Relaxed surfaces of CdSb2S2Se2 (R-3m)

Miller indices refer to the conventional cell with roughly a = 4.0 Å, c = 37.3 Å. A slab's termination, or an adsorbate's site, needn't be the most stable one. Unless it was free, the lattice is the bulk crystal's, which may come from another functional.

A (0001) slab (1 Cd, 2 S, 2 Sb and 2 Se atoms), relaxed in r2SCAN+rVV10:
7
Lattice="3.9688 0 0 -1.9844 3.4371 0 0 0 24.024" pbc="T T F"
Se 0 0 7.19
Sb 0 2.291 8.738
S 1.984 1.146 10.537
Cd 0 0 12.012
S 0 2.291 13.487
Sb 1.984 1.146 15.286
Se 0 0 16.834
